Relaxed structures from a DFT study of gaseous GeH3; name: germyl radical

They can include metastable forms and fragments. An ion may have rearranged or come apart. Learned potentials proposed many of the starting structures.

The cation of GeH3 (1 Ge and 3 H atoms, charge +1, singlet), relaxed in ωB97X-D3(BJ):
4
pbc="F F F"
Ge 0 0 0
H -1.092 -0.997 -0.341
H 1.442 -0.297 -0.367
H -0.351 1.294 0.709

The anion of GeH3 (1 Ge and 3 H atoms, charge -1, singlet), relaxed in ωB97X-D3(BJ):
4
pbc="F F F"
Ge 0.081 -0.284 0.574
H -1.005 -0.799 -0.495
H 1.264 -0.178 -0.51
H -0.339 1.262 0.432
